Relaxed structures: Ca3Lu4O9

The amount of S in Ca3Lu4O9 was varied, by putting it in place of one O atom (site 3 of 3) in cells of 48 and 16 atoms. In each cell the atoms and the lattice relaxed.

Ca3Lu4O9 (R3), relaxed in r2SCAN+D3(BJ):
{"group": "R3", "cell": {"a": 5.687, "c": 24.415}, "sites": [["Ca", "3a", 0, 0, 0.4377], ["Ca", "3a", 0, 0, 0.824], ["Ca", "3a", 0, 0, 0.9992], ["Lu", "3a", 0, 0, 0.1287], ["Lu", "3a", 0, 0, 0.2558], ["Lu", "3a", 0, 0, 0.5681], ["Lu", "3a", 0, 0, 0.6934], ["O", "9b", 0.0082, 0.6178, 0.4132], ["O", "9b", 0.011, 0.3915, 0.853], ["O", "9b", 0.0493, 0.6907, 0.2956]]}

S substituting for O (site 3 of 3) in Ca3Lu4O9 (R3), 3.7% S, relaxed in HSE06:
48
Lattice="2.8212 -1.4791 -8.1862 -8.6843 5.013 -0.194 -0.0353 9.964 -0.2329" pbc="T T T"
Lu -5.862 10.186 -7.792
Lu -0.182 0.324 -7.725
Lu -2.991 5.161 -7.711
S 0.926 8.363 -6.714
O -4.749 8.639 -6.581
O -1.903 9.875 -6.6
O -1.737 3.783 -6.438
O 1.121 4.714 -6.377
O -4.662 4.755 -6.408
O -2.382 6.635 -6.306
O -5.054 11.52 -6.323
O 0.655 1.587 -6.197
Ca -5.792 6.71 -5.916
Ca -2.854 1.837 -5.771
Ca -0.278 6.374 -5.662
Lu -2.966 8.453 -5.31
Lu -5.744 13.306 -5.343
Lu 0 3.322 -5.139
Ca -0.057 10.027 -4.591
Ca -5.82 10.052 -4.587
Ca -2.959 5.142 -4.445
O -3.638 9.983 -3.866
O -6.504 4.998 -3.768
O -4.05 7.083 -3.838
O -1.241 8.14 -3.825
O -7.03 8.177 -3.848
O -6.836 12.013 -3.848
O -1.125 2.04 -3.747
O -4.047 3.267 -3.715
O -0.692 5.015 -3.743
Lu -2.928 1.782 -2.573
Lu -5.844 6.772 -2.641
Lu -0.044 6.777 -2.545
Lu -2.951 8.428 -2.144
Lu -5.821 3.419 -2.021
Lu -0.052 3.449 -2
O -2.161 10.299 -1.382
O -7.997 10.247 -1.266
O -4.678 11.856 -1.287
O -7.752 13.153 -1.232
O -5.079 5.248 -1.132
O -1.746 6.919 -1.111
O -7.533 6.975 -1.14
O -4.861 8.147 -1.126
O -2.008 3.235 -1.045
Ca -0.017 0.14 -0.271
Ca -5.877 10.05 -0.349
Ca -2.926 5.187 -0.237

S substituting for O (site 3 of 3) in Ca3Lu4O9 (R3), 3.7% S, relaxed in PBEsol:
48
Lattice="2.8095 -1.4641 -8.119 -8.6208 4.9752 -0.1853 -0.0308 9.8958 -0.2355" pbc="T T T"
Lu -0.167 0.321 -7.662
Lu -2.959 5.132 -7.651
Lu -5.81 10.121 -7.728
S 0.92 8.303 -6.667
O -4.708 8.589 -6.528
O -1.872 9.813 -6.544
O -1.714 3.778 -6.383
O -4.626 4.713 -6.364
O 1.127 4.683 -6.322
O -2.365 6.598 -6.255
O -5.006 11.439 -6.265
O 0.665 1.574 -6.145
Ca -5.733 6.666 -5.869
Ca -2.822 1.841 -5.733
Ca -0.272 6.329 -5.616
Lu -2.937 8.407 -5.267
Lu -5.701 13.214 -5.304
Lu 0.009 3.298 -5.099
Ca -0.051 9.956 -4.554
Ca -5.778 9.98 -4.544
Ca -2.931 5.109 -4.4
O -4.022 7.038 -3.813
O -6.976 8.117 -3.809
O -1.23 8.076 -3.798
O -3.612 9.91 -3.823
O -6.788 11.93 -3.821
O -1.122 2.027 -3.726
O -4.018 3.249 -3.679
O -6.455 4.961 -3.732
O -0.681 4.977 -3.706
Lu -2.906 1.77 -2.554
Lu -5.797 6.722 -2.62
Lu -0.039 6.732 -2.528
Lu -2.924 8.371 -2.122
Lu -5.776 3.393 -2
Lu -0.05 3.427 -1.984
O -2.128 10.227 -1.37
O -4.642 11.769 -1.276
O -7.933 10.171 -1.248
O -7.683 13.056 -1.209
O -5.033 5.207 -1.12
O -7.469 6.935 -1.119
O -1.725 6.877 -1.093
O -4.813 8.083 -1.106
O -1.989 3.211 -1.032
Ca -0.004 0.142 -0.255
Ca -5.829 9.975 -0.341
Ca -2.9 5.151 -0.231

S substituting for O (site 3 of 3) in Ca3Lu4O9 (R3), 3.7% S, relaxed in r2SCAN:
48
Lattice="2.823 -1.4778 -8.1597 -8.6626 5.0015 -0.1828 -0.0339 9.9431 -0.2295" pbc="T T T"
Lu -5.837 10.164 -7.758
Lu -0.171 0.316 -7.7
Lu -2.975 5.151 -7.686
S 0.922 8.34 -6.689
O -1.886 9.857 -6.566
O -4.736 8.63 -6.546
O -1.721 3.807 -6.401
O -4.644 4.73 -6.387
O 1.134 4.704 -6.346
O -2.388 6.641 -6.299
O -5.036 11.499 -6.297
O 0.652 1.592 -6.187
Ca -5.769 6.693 -5.886
Ca -2.837 1.848 -5.75
Ca -0.286 6.354 -5.641
Lu -2.957 8.445 -5.284
Lu -5.73 13.274 -5.317
Lu 0.009 3.315 -5.116
Ca -5.807 10.026 -4.563
Ca -0.061 10.003 -4.569
Ca -2.949 5.129 -4.422
O -6.483 4.989 -3.754
O -4.044 7.069 -3.827
O -1.238 8.107 -3.813
O -7.009 8.15 -3.824
O -3.625 9.963 -3.843
O -6.822 11.987 -3.828
O -1.127 2.037 -3.741
O -4.036 3.257 -3.697
O -0.685 4.998 -3.718
Lu -2.917 1.776 -2.563
Lu -5.824 6.753 -2.626
Lu -0.038 6.759 -2.534
Lu -2.936 8.408 -2.129
Lu -5.801 3.405 -2.007
Lu -0.05 3.442 -1.989
O -2.139 10.273 -1.379
O -4.664 11.824 -1.275
O -7.974 10.218 -1.247
O -7.72 13.117 -1.212
O -5.062 5.227 -1.12
O -1.733 6.908 -1.095
O -7.505 6.968 -1.121
O -4.833 8.119 -1.114
O -1.997 3.223 -1.038
Ca -0.002 0.138 -0.253
Ca -5.858 10.015 -0.322
Ca -2.912 5.172 -0.216

S substituting for O (site 3 of 3) in Ca3Lu4O9 (R3), 3.7% S, relaxed in r2SCAN+D3(BJ):
48
Lattice="2.818 -1.4661 -8.1322 -8.6309 4.9826 -0.1802 -0.0307 9.9104 -0.236" pbc="T T T"
Lu -0.162 0.319 -7.675
Lu -2.958 5.141 -7.665
Lu -5.811 10.137 -7.737
S 0.916 8.301 -6.683
O -4.715 8.606 -6.528
O -1.87 9.833 -6.547
O -1.709 3.803 -6.38
O -4.629 4.711 -6.376
O 1.135 4.693 -6.326
O -2.378 6.626 -6.283
O -5.008 11.464 -6.28
O 0.662 1.587 -6.166
Ca -5.737 6.674 -5.866
Ca -2.821 1.854 -5.733
Ca -0.283 6.333 -5.619
Lu -2.942 8.424 -5.27
Lu -5.711 13.232 -5.309
Lu 0.016 3.305 -5.101
Ca -5.783 9.993 -4.552
Ca -0.058 9.97 -4.562
Ca -2.934 5.113 -4.408
O -4.026 7.046 -3.821
O -6.978 8.127 -3.811
O -1.229 8.081 -3.806
O -3.613 9.929 -3.828
O -6.797 11.945 -3.825
O -1.122 2.031 -3.733
O -4.021 3.251 -3.686
O -6.461 4.973 -3.742
O -0.684 4.98 -3.703
Lu -2.906 1.774 -2.555
Lu -5.798 6.732 -2.62
Lu -0.034 6.738 -2.529
Lu -2.919 8.384 -2.123
Lu -5.778 3.393 -2.001
Lu -0.05 3.432 -1.984
O -2.113 10.244 -1.383
O -4.646 11.778 -1.277
O -7.937 10.184 -1.245
O -7.686 13.075 -1.209
O -5.037 5.208 -1.118
O -7.474 6.948 -1.115
O -1.724 6.885 -1.092
O -4.809 8.093 -1.109
O -1.991 3.218 -1.033
Ca -5.834 9.98 -0.318
Ca 0.008 0.142 -0.242
Ca -2.899 5.157 -0.212

S substituting for O (site 3 of 3) in Ca3Lu4O9 (R3), 11.1% S, relaxed in HSE06:
16
Lattice="2.9802 -5.0539 0.3452 -2.9101 -5.0135 0.2073 -0.2193 3.8112 -8.5433" pbc="T T T"
Lu -0.37 0.623 -7.741
S 0.935 -1.477 -6.503
O 0.986 -5.183 -6.18
O -2.333 -3.431 -5.888
Ca -0.208 -3.501 -5.358
Lu 0.11 -6.613 -4.704
Ca -0.025 0.201 -4.29
O -1.219 -1.669 -3.559
O -0.655 -4.858 -3.45
O 1.903 -2.82 -3.354
Lu -0.002 -3.06 -2.284
Lu -0.003 -6.471 -1.534
O -1.764 -2.908 -0.868
O 0.706 -4.543 -0.816
O 0.932 -1.653 -0.8
Ca 0.013 -9.753 0.269

S substituting for O (site 3 of 3) in Ca3Lu4O9 (R3), 11.1% S, relaxed in PBEsol:
16
Lattice="2.945 -5.009 0.3456 -2.8926 -4.9781 0.2184 -0.1972 3.7939 -8.4802" pbc="T T T"
Lu -0.35 0.636 -7.678
S 0.93 -1.458 -6.468
O 0.983 -5.133 -6.124
O -2.29 -3.411 -5.823
Ca -0.177 -3.449 -5.276
Lu 0.102 -6.554 -4.672
Ca -0.016 0.2 -4.251
O -1.21 -1.662 -3.532
O -0.653 -4.83 -3.394
O 1.861 -2.789 -3.354
Lu -0.01 -3.029 -2.255
Lu -0.02 -6.406 -1.524
O -1.756 -2.875 -0.854
O 0.699 -4.504 -0.8
O 0.927 -1.638 -0.784
Ca -0.001 -9.663 0.282

S substituting for O (site 3 of 3) in Ca3Lu4O9 (R3), 11.1% S, relaxed in r2SCAN:
16
Lattice="2.9628 -5.0363 0.3502 -2.9057 -5.0025 0.225 -0.1962 3.8205 -8.5264" pbc="T T T"
Lu -0.351 0.644 -7.715
S 0.943 -1.47 -6.502
O 1.001 -5.15 -6.138
O -2.3 -3.414 -5.855
Ca -0.178 -3.46 -5.291
Lu 0.108 -6.583 -4.686
Ca -0.021 0.205 -4.281
O -1.213 -1.671 -3.549
O -0.655 -4.853 -3.407
O 1.872 -2.803 -3.369
Lu -0.007 -3.043 -2.261
Lu -0.016 -6.439 -1.526
O -1.762 -2.889 -0.859
O 0.703 -4.525 -0.807
O 0.936 -1.645 -0.791
Ca 0.003 -9.712 0.288

S substituting for O (site 3 of 3) in Ca3Lu4O9 (R3), 11.1% S, relaxed in r2SCAN+D3(BJ):
16
Lattice="2.9449 -5.0147 0.3559 -2.8982 -4.9864 0.2359 -0.1844 3.8213 -8.5042" pbc="T T T"
Lu -0.343 0.663 -7.69
S 0.939 -1.47 -6.494
O 0.999 -5.12 -6.105
O -2.275 -3.402 -5.822
Ca -0.163 -3.431 -5.245
Lu 0.102 -6.551 -4.666
Ca -0.019 0.208 -4.269
O -1.207 -1.659 -3.533
O -0.66 -4.836 -3.378
O 1.852 -2.788 -3.368
Lu -0.011 -3.024 -2.244
Lu -0.024 -6.405 -1.513
O -1.76 -2.875 -0.851
O 0.703 -4.5 -0.798
O 0.931 -1.631 -0.78
Ca -0.006 -9.665 0.307
